Relaxed structures from a DFT study of N at the Σ7 (321)[-111] symmetric tilt grain boundary in fcc Ir

They can include metastable forms and reference structures, such as a clean host or a free molecule. Learned potentials proposed many of the starting structures, and made any amorphous part.

A periodic cell (143 Ir and 1 N atoms), relaxed in r2SCAN with the first 24 atoms held:
144
Lattice="8.8796 -4.1531 0 2.2199 8.3061 0 0 0 25.2326" pbc="T T T"
Ir 6.044 -2.515 0.535
Ir 3.824 1.638 0.535
Ir 1.605 5.791 0.535
Ir 3.997 -0.877 0.887
Ir 1.778 3.276 0.887
Ir 8.437 3.276 0.887
Ir 1.645 0.376 1.403
Ir 8.305 0.376 1.403
Ir 6.084 4.529 1.403
Ir 8.294 -2.226 1.959
Ir 6.074 1.927 1.959
Ir 3.854 6.08 1.959
Ir 4.964 -2.226 23.273
Ir 2.744 1.927 23.273
Ir 9.404 1.927 23.273
Ir 4.974 0.376 23.83
Ir 2.755 4.529 23.83
Ir 9.414 4.529 23.83
Ir 7.328 -0.877 24.346
Ir 5.107 3.276 24.346
Ir 2.888 7.429 24.346
Ir 0.495 1.638 24.697
Ir 7.154 1.638 24.697
Ir 4.934 5.791 24.697
Ir 6.106 -0.74 2.468
Ir 3.887 3.413 2.471
Ir 10.548 3.408 2.48
Ir 3.876 0.733 2.976
Ir 1.655 4.883 2.971
Ir 8.313 4.887 2.976
Ir 1.655 2.219 3.467
Ir 8.31 2.217 3.461
Ir 6.094 6.371 3.474
Ir 1.669 -0.432 4.003
Ir 8.326 -0.441 3.993
Ir 6.104 3.711 3.996
Ir 8.321 -3.111 4.497
Ir 6.097 1.039 4.501
Ir 3.88 5.191 4.506
Ir 6.106 -1.636 5.034
Ir 3.885 2.52 5.044
Ir 10.551 2.512 5.028
Ir 1.664 3.996 5.549
Ir 8.327 3.989 5.539
Ir 3.894 -0.155 5.554
Ir 1.654 1.333 6.037
Ir 8.313 1.328 6.022
Ir 6.091 5.478 6.034
Ir 8.334 -1.326 6.558
Ir 6.112 2.821 6.58
Ir 3.889 6.974 6.579
Ir 10.543 4.305 7.049
Ir 6.087 0.151 7.068
Ir 3.863 4.318 7.081
Ir 6.1 -2.522 7.559
Ir 3.874 1.643 7.573
Ir 1.655 5.783 7.589
Ir 3.879 -1.049 8.108
Ir 8.35 3.097 8.09
Ir 1.672 3.16 8.141
Ir 1.668 0.44 8.602
Ir 8.32 0.441 8.569
Ir 6.102 4.594 8.613
Ir 8.353 -2.224 9.086
Ir 6.111 1.942 9.14
Ir 3.867 6.068 9.139
Ir 6.124 -0.747 9.634
Ir 3.868 3.436 9.638
Ir 10.568 3.411 9.589
Ir 3.882 0.743 10.124
Ir 8.328 4.875 10.127
Ir 1.702 2.205 10.657
Ir 8.268 2.265 10.663
Ir 6.136 6.377 10.659
Ir 8.366 -0.499 11.077
Ir 1.697 -0.391 11.193
Ir 6.114 3.789 11.213
N 9.435 1.032 11.646
Ir 8.236 -3.269 11.691
Ir 5.974 0.867 11.732
Ir 3.774 5.063 11.692
Ir 1.782 6.666 12.042
Ir 6.185 -1.644 12.074
Ir 3.944 2.539 12.065
Ir 5.07 6.665 13.142
Ir 9.519 -1.65 13.159
Ir 7.249 2.519 13.169
Ir 2.687 0.88 13.507
Ir 7.118 5.046 13.514
Ir 9.378 0.947 13.633
Ir 5.031 -0.384 14.023
Ir 2.808 3.77 14.024
Ir 9.471 3.77 14.008
Ir 7.256 -1.924 14.567
Ir 5.019 2.224 14.574
Ir 2.824 6.382 14.572
Ir 0.559 0.742 15.093
Ir 7.215 0.741 15.1
Ir 5.004 4.897 15.094
Ir 2.79 -0.735 15.591
Ir 9.439 -0.744 15.607
Ir 7.226 3.428 15.6
Ir 5.011 -2.218 16.096
Ir 2.787 1.932 16.096
Ir 9.449 1.948 16.12
Ir 4.998 0.446 16.621
Ir 2.781 4.596 16.62
Ir 9.435 4.598 16.616
Ir 7.223 -1.039 17.126
Ir 5.001 3.116 17.123
Ir 2.783 7.268 17.126
Ir 0.554 1.633 17.67
Ir 7.214 1.641 17.668
Ir 4.995 5.793 17.665
Ir 2.774 0.159 18.169
Ir 9.437 0.161 18.175
Ir 7.214 4.314 18.175
Ir 5.008 -1.327 18.653
Ir 2.787 2.825 18.654
Ir 9.448 2.83 18.669
Ir 7.21 -2.826 19.2
Ir 4.991 1.328 19.2
Ir 2.772 5.481 19.203
Ir 0.563 -0.163 19.691
Ir 7.221 -0.16 19.686
Ir 5.001 3.994 19.686
Ir 9.443 -1.639 20.193
Ir 7.223 2.517 20.195
Ir 5.004 6.669 20.193
Ir 2.775 1.038 20.729
Ir 9.435 1.038 20.73
Ir 7.215 5.192 20.73
Ir 5 -0.443 21.236
Ir 2.78 3.708 21.237
Ir 9.44 3.711 21.242
Ir 7.208 -1.934 21.762
Ir 4.988 2.217 21.763
Ir 2.768 6.37 21.765
Ir 0.547 0.734 22.26
Ir 7.208 0.733 22.258
Ir 4.987 4.886 22.258
Ir 2.779 -0.741 22.762
Ir 9.439 -0.741 22.763
Ir 7.218 3.413 22.763

A slab (144 Ir and 1 N atoms), relaxed in r2SCAN with the first 24 atoms held:
145
Lattice="8.8796 -4.1531 0 2.2199 8.3061 0 0 0 37.08" pbc="T T F"
Ir 4.966 -2.221 16.586
Ir 2.746 1.932 16.586
Ir 9.406 1.932 16.586
Ir 4.966 0.387 17.135
Ir 2.747 4.539 17.135
Ir 9.406 4.539 17.135
Ir 7.329 -0.869 17.655
Ir 5.109 3.284 17.655
Ir 2.889 7.437 17.655
Ir 0.492 1.646 18.005
Ir 7.152 1.646 18.005
Ir 4.932 5.799 18.005
Ir 6.042 -2.507 19.076
Ir 3.822 1.646 19.076
Ir 1.602 5.799 19.076
Ir 3.999 -0.869 19.426
Ir 1.779 3.284 19.426
Ir 8.438 3.284 19.426
Ir 1.636 0.387 19.946
Ir 8.297 0.386 19.946
Ir 6.076 4.539 19.946
Ir 8.296 -2.221 20.495
Ir 6.076 1.932 20.495
Ir 3.856 6.085 20.495
Ir 9.524 -1.605 6.496
Ir 7.304 2.548 6.496
Ir 5.084 6.701 6.496
Ir 2.787 1.036 6.933
Ir 9.447 1.036 6.933
Ir 7.227 5.189 6.933
Ir 4.987 -0.463 7.404
Ir 2.767 3.69 7.404
Ir 9.427 3.69 7.404
Ir 7.227 -1.944 7.844
Ir 5.007 2.209 7.844
Ir 2.787 6.362 7.844
Ir 0.525 0.702 8.301
Ir 7.185 0.702 8.301
Ir 4.965 4.855 8.301
Ir 2.755 -0.736 8.905
Ir 9.415 -0.736 8.905
Ir 7.195 3.417 8.905
Ir 5.001 -2.207 9.433
Ir 2.781 1.946 9.433
Ir 9.441 1.946 9.433
Ir 5.008 0.461 9.932
Ir 2.788 4.614 9.932
Ir 9.447 4.614 9.932
Ir 7.224 -1.017 10.424
Ir 5.005 3.136 10.424
Ir 2.785 7.29 10.425
Ir 0.544 1.647 10.956
Ir 7.204 1.647 10.956
Ir 4.984 5.8 10.956
Ir 2.765 0.162 11.446
Ir 9.425 0.162 11.446
Ir 7.205 4.315 11.446
Ir 4.995 -1.328 11.952
Ir 2.775 2.825 11.952
Ir 9.434 2.825 11.952
Ir 7.203 -2.829 12.493
Ir 4.983 1.324 12.493
Ir 2.764 5.478 12.493
Ir 0.559 -0.159 12.984
Ir 7.218 -0.159 12.984
Ir 4.999 3.994 12.984
Ir 9.439 -1.636 13.499
Ir 7.219 2.517 13.499
Ir 4.999 6.67 13.499
Ir 2.776 1.043 14.032
Ir 9.436 1.043 14.031
Ir 7.216 5.196 14.031
Ir 4.997 -0.442 14.543
Ir 2.778 3.711 14.542
Ir 9.437 3.711 14.542
Ir 7.205 -1.934 15.061
Ir 4.984 2.219 15.061
Ir 2.765 6.372 15.062
Ir 0.546 0.731 15.56
Ir 7.206 0.732 15.559
Ir 4.987 4.885 15.559
Ir 2.777 -0.742 16.059
Ir 9.436 -0.742 16.06
Ir 7.216 3.411 16.059
Ir 6.107 -0.741 21.021
Ir 3.886 3.412 21.022
Ir 10.546 3.411 21.023
Ir 3.878 0.734 21.522
Ir 1.656 4.886 21.523
Ir 8.316 4.886 21.522
Ir 1.653 2.219 22.017
Ir 8.313 2.218 22.017
Ir 6.093 6.373 22.015
Ir 1.669 -0.442 22.537
Ir 8.327 -0.44 22.543
Ir 6.107 3.711 22.538
Ir 8.326 -3.111 23.05
Ir 6.106 1.04 23.056
Ir 3.885 5.197 23.05
Ir 6.106 -1.636 23.58
Ir 3.888 2.516 23.581
Ir 10.548 2.519 23.582
Ir 3.888 -0.157 24.094
Ir 1.669 3.993 24.098
Ir 8.327 3.998 24.099
Ir 1.652 1.325 24.589
Ir 8.316 1.322 24.588
Ir 6.094 5.478 24.584
Ir 8.325 -1.327 25.128
Ir 6.104 2.825 25.133
Ir 3.887 6.98 25.13
Ir 6.095 0.166 25.636
Ir 3.876 4.313 25.632
Ir 10.538 4.317 25.634
Ir 6.093 -2.511 26.121
Ir 3.875 1.649 26.123
Ir 1.658 5.796 26.126
Ir 8.332 3.124 26.634
Ir 3.885 -1.017 26.652
Ir 1.669 3.132 26.658
Ir 6.115 4.614 27.147
Ir 1.679 0.466 27.157
Ir 8.327 0.452 27.174
Ir 3.89 6.094 27.641
Ir 8.316 -2.197 27.661
Ir 6.128 1.927 27.687
Ir 6.065 -0.746 28.144
Ir 3.873 3.414 28.161
Ir 10.53 3.414 28.157
Ir 8.315 4.879 28.748
Ir 3.868 0.708 28.752
Ir 1.642 4.859 28.773
Ir 8.366 2.252 29.202
Ir 6.12 6.374 29.24
Ir 1.66 2.219 29.272
Ir 1.675 -0.473 29.678
Ir 8.394 -0.468 29.746
Ir 6.103 3.717 29.678
Ir 8.361 -3.182 30.147
Ir 3.896 5.2 30.142
Ir 6.055 1.139 30.234
Ir 6.113 -1.665 30.631
Ir 10.637 2.548 30.583
Ir 3.926 2.594 30.582
N 7.109 -0.133 31.194

A slab (144 Ir and 1 N atoms), relaxed in r2SCAN with the first 24 atoms held:
145
Lattice="8.8796 -4.1531 0 2.2199 8.3061 0 0 0 37.08" pbc="T T F"
Ir 4.966 -2.221 16.586
Ir 2.746 1.932 16.586
Ir 9.406 1.932 16.586
Ir 4.966 0.387 17.135
Ir 2.747 4.539 17.135
Ir 9.406 4.539 17.135
Ir 7.329 -0.869 17.655
Ir 5.109 3.284 17.655
Ir 2.889 7.437 17.655
Ir 0.492 1.646 18.005
Ir 7.152 1.646 18.005
Ir 4.932 5.799 18.005
Ir 6.042 -2.507 19.076
Ir 3.822 1.646 19.076
Ir 1.602 5.799 19.076
Ir 3.999 -0.869 19.426
Ir 1.779 3.284 19.426
Ir 8.438 3.284 19.426
Ir 1.636 0.387 19.946
Ir 8.297 0.386 19.946
Ir 6.076 4.539 19.946
Ir 8.296 -2.221 20.495
Ir 6.076 1.932 20.495
Ir 3.856 6.085 20.495
N 8.387 1.582 5.455
Ir 7.26 2.598 6.432
Ir 9.537 -1.664 6.49
Ir 5.088 6.714 6.496
Ir 9.501 1.021 6.849
Ir 2.791 1.027 6.939
Ir 7.229 5.226 6.933
Ir 4.991 -0.445 7.416
Ir 2.753 3.699 7.401
Ir 9.444 3.756 7.437
Ir 4.999 2.206 7.828
Ir 2.802 6.374 7.841
Ir 7.231 -1.93 7.852
Ir 0.539 0.715 8.335
Ir 4.968 4.854 8.302
Ir 7.171 0.715 8.383
Ir 2.763 -0.739 8.914
Ir 9.409 -0.733 8.898
Ir 7.197 3.41 8.879
Ir 5.002 -2.214 9.431
Ir 2.777 1.948 9.44
Ir 9.444 1.938 9.391
Ir 5.002 0.472 9.94
Ir 2.789 4.613 9.931
Ir 9.444 4.606 9.943
Ir 7.227 -1.015 10.425
Ir 5.007 3.143 10.419
Ir 2.785 7.282 10.424
Ir 0.547 1.644 10.967
Ir 7.209 1.656 10.961
Ir 4.987 5.797 10.958
Ir 2.77 0.162 11.449
Ir 9.43 0.161 11.444
Ir 7.205 4.321 11.466
Ir 4.995 -1.326 11.954
Ir 2.776 2.826 11.953
Ir 9.435 2.823 11.956
Ir 7.205 -2.826 12.485
Ir 4.985 1.326 12.498
Ir 2.763 5.476 12.495
Ir 0.557 -0.158 12.983
Ir 7.219 -0.158 12.985
Ir 4.996 3.994 12.985
Ir 9.438 -1.634 13.505
Ir 7.216 2.515 13.501
Ir 4.998 6.672 13.499
Ir 2.776 1.044 14.033
Ir 9.435 1.043 14.029
Ir 7.217 5.198 14.03
Ir 4.999 -0.44 14.547
Ir 2.777 3.712 14.546
Ir 9.438 3.711 14.543
Ir 7.205 -1.931 15.065
Ir 4.985 2.221 15.062
Ir 2.765 6.374 15.061
Ir 0.545 0.734 15.56
Ir 7.209 0.733 15.56
Ir 4.986 4.887 15.561
Ir 2.776 -0.741 16.059
Ir 9.435 -0.74 16.064
Ir 7.216 3.413 16.064
Ir 6.107 -0.742 21.021
Ir 3.887 3.411 21.021
Ir 10.546 3.411 21.021
Ir 3.877 0.732 21.521
Ir 1.657 4.885 21.521
Ir 8.317 4.885 21.521
Ir 1.655 2.22 22.019
Ir 8.315 2.22 22.019
Ir 6.095 6.373 22.019
Ir 1.668 -0.442 22.538
Ir 8.328 -0.442 22.538
Ir 6.108 3.711 22.538
Ir 8.327 -3.11 23.049
Ir 6.107 1.043 23.049
Ir 3.887 5.196 23.049
Ir 6.11 -1.636 23.581
Ir 3.89 2.517 23.581
Ir 10.55 2.517 23.581
Ir 3.889 -0.158 24.096
Ir 1.67 3.995 24.096
Ir 8.329 3.995 24.096
Ir 1.655 1.325 24.587
Ir 8.315 1.325 24.587
Ir 6.095 5.478 24.587
Ir 8.326 -1.328 25.128
Ir 6.106 2.825 25.128
Ir 3.886 6.978 25.128
Ir 6.096 0.163 25.634
Ir 3.877 4.316 25.634
Ir 10.536 4.316 25.634
Ir 6.096 -2.506 26.124
Ir 3.876 1.647 26.124
Ir 1.656 5.8 26.124
Ir 3.896 -1.016 26.656
Ir 1.676 3.137 26.656
Ir 8.336 3.137 26.656
Ir 1.679 0.461 27.148
Ir 8.339 0.462 27.148
Ir 6.119 4.615 27.148
Ir 8.333 -2.206 27.646
Ir 6.113 1.947 27.646
Ir 3.893 6.1 27.646
Ir 6.087 -0.736 28.174
Ir 3.867 3.417 28.175
Ir 10.527 3.417 28.175
Ir 3.857 0.702 28.779
Ir 1.637 4.855 28.779
Ir 8.297 4.855 28.779
Ir 1.68 2.21 29.236
Ir 8.339 2.21 29.236
Ir 6.119 6.363 29.236
Ir 1.66 -0.462 29.676
Ir 8.32 -0.462 29.676
Ir 6.1 3.691 29.676
Ir 8.339 -3.117 30.147
Ir 6.119 1.036 30.147
Ir 3.899 5.189 30.147
Ir 6.196 -1.605 30.583
Ir 3.976 2.548 30.583
Ir 10.636 2.548 30.583

A slab (144 Ir and 1 N atoms), relaxed in r2SCAN with the first 24 atoms held:
145
Lattice="8.8796 -4.1531 0 2.2199 8.3061 0 0 0 37.08" pbc="T T F"
Ir 4.966 -2.221 16.586
Ir 2.746 1.932 16.586
Ir 9.406 1.932 16.586
Ir 4.966 0.387 17.135
Ir 2.747 4.539 17.135
Ir 9.406 4.539 17.135
Ir 7.329 -0.869 17.655
Ir 5.109 3.284 17.655
Ir 2.889 7.437 17.655
Ir 0.492 1.646 18.005
Ir 7.152 1.646 18.005
Ir 4.932 5.799 18.005
Ir 6.042 -2.507 19.076
Ir 3.822 1.646 19.076
Ir 1.602 5.799 19.076
Ir 3.999 -0.869 19.426
Ir 1.779 3.284 19.426
Ir 8.438 3.284 19.426
Ir 1.636 0.387 19.946
Ir 8.297 0.386 19.946
Ir 6.076 4.539 19.946
Ir 8.296 -2.221 20.495
Ir 6.076 1.932 20.495
Ir 3.856 6.085 20.495
N 2.461 2.563 5.715
Ir 9.539 -1.624 6.505
Ir 7.309 2.566 6.5
Ir 5.095 6.705 6.498
Ir 2.827 1.006 6.809
Ir 9.421 1.095 6.941
Ir 7.222 5.192 6.939
Ir 2.804 3.76 7.253
Ir 4.988 -0.459 7.42
Ir 9.426 3.716 7.407
Ir 7.224 -1.947 7.822
Ir 5.051 2.212 7.885
Ir 2.795 6.353 7.856
Ir 7.189 0.7 8.296
Ir 4.962 4.85 8.31
Ir 0.521 0.707 8.351
Ir 2.755 -0.738 8.909
Ir 9.407 -0.73 8.908
Ir 7.196 3.425 8.918
Ir 2.789 1.941 9.413
Ir 9.448 1.941 9.43
Ir 4.984 -2.208 9.45
Ir 5.009 0.457 9.933
Ir 2.784 4.601 9.923
Ir 9.45 4.621 9.929
Ir 7.224 -1.017 10.415
Ir 5 3.135 10.428
Ir 2.79 7.285 10.422
Ir 7.209 1.646 10.959
Ir 0.551 1.652 10.956
Ir 4.983 5.788 10.968
Ir 2.77 0.161 11.438
Ir 9.426 0.165 11.451
Ir 7.21 4.314 11.452
Ir 2.776 2.825 11.944
Ir 9.439 2.825 11.949
Ir 5 -1.326 11.958
Ir 7.206 -2.828 12.493
Ir 4.983 1.326 12.495
Ir 2.763 5.48 12.503
Ir 0.561 -0.157 12.979
Ir 7.218 -0.159 12.985
Ir 4.994 4 12.984
Ir 9.439 -1.636 13.498
Ir 7.219 2.519 13.5
Ir 5 6.677 13.5
Ir 2.776 1.043 14.032
Ir 9.43 1.043 14.033
Ir 7.216 5.196 14.033
Ir 4.998 -0.44 14.544
Ir 2.776 3.709 14.54
Ir 9.438 3.714 14.544
Ir 7.205 -1.933 15.063
Ir 4.983 2.222 15.062
Ir 2.765 6.372 15.06
Ir 0.547 0.733 15.559
Ir 7.206 0.733 15.562
Ir 4.986 4.886 15.561
Ir 2.777 -0.74 16.06
Ir 9.437 -0.741 16.061
Ir 7.218 3.412 16.058
Ir 6.107 -0.742 21.021
Ir 3.887 3.411 21.022
Ir 10.547 3.411 21.022
Ir 3.878 0.732 21.522
Ir 1.657 4.885 21.521
Ir 8.317 4.885 21.522
Ir 1.656 2.219 22.019
Ir 8.315 2.219 22.019
Ir 6.096 6.372 22.019
Ir 1.669 -0.442 22.538
Ir 8.328 -0.442 22.538
Ir 6.109 3.711 22.539
Ir 8.327 -3.11 23.049
Ir 6.107 1.043 23.049
Ir 3.887 5.196 23.049
Ir 6.11 -1.636 23.581
Ir 3.89 2.517 23.581
Ir 10.55 2.517 23.581
Ir 3.89 -0.158 24.097
Ir 1.67 3.995 24.096
Ir 8.33 3.995 24.097
Ir 1.655 1.325 24.587
Ir 8.315 1.325 24.587
Ir 6.095 5.478 24.587
Ir 8.327 -1.328 25.129
Ir 6.107 2.825 25.129
Ir 3.887 6.978 25.129
Ir 6.097 0.162 25.635
Ir 3.877 4.315 25.635
Ir 10.537 4.315 25.635
Ir 6.097 -2.506 26.125
Ir 3.877 1.647 26.125
Ir 1.657 5.8 26.125
Ir 3.897 -1.017 26.656
Ir 1.677 3.137 26.656
Ir 8.337 3.137 26.656
Ir 1.68 0.461 27.148
Ir 8.34 0.461 27.148
Ir 6.12 4.614 27.148
Ir 8.334 -2.207 27.647
Ir 6.114 1.946 27.647
Ir 3.894 6.099 27.647
Ir 6.088 -0.736 28.175
Ir 3.868 3.417 28.175
Ir 10.528 3.417 28.175
Ir 3.858 0.702 28.779
Ir 1.638 4.855 28.779
Ir 8.297 4.855 28.779
Ir 1.68 2.21 29.237
Ir 8.34 2.21 29.237
Ir 6.12 6.363 29.237
Ir 1.66 -0.463 29.676
Ir 8.32 -0.463 29.676
Ir 6.1 3.69 29.676
Ir 8.339 -3.117 30.147
Ir 6.119 1.036 30.148
Ir 3.9 5.189 30.147
Ir 6.196 -1.605 30.585
Ir 3.977 2.548 30.585
Ir 10.636 2.548 30.585
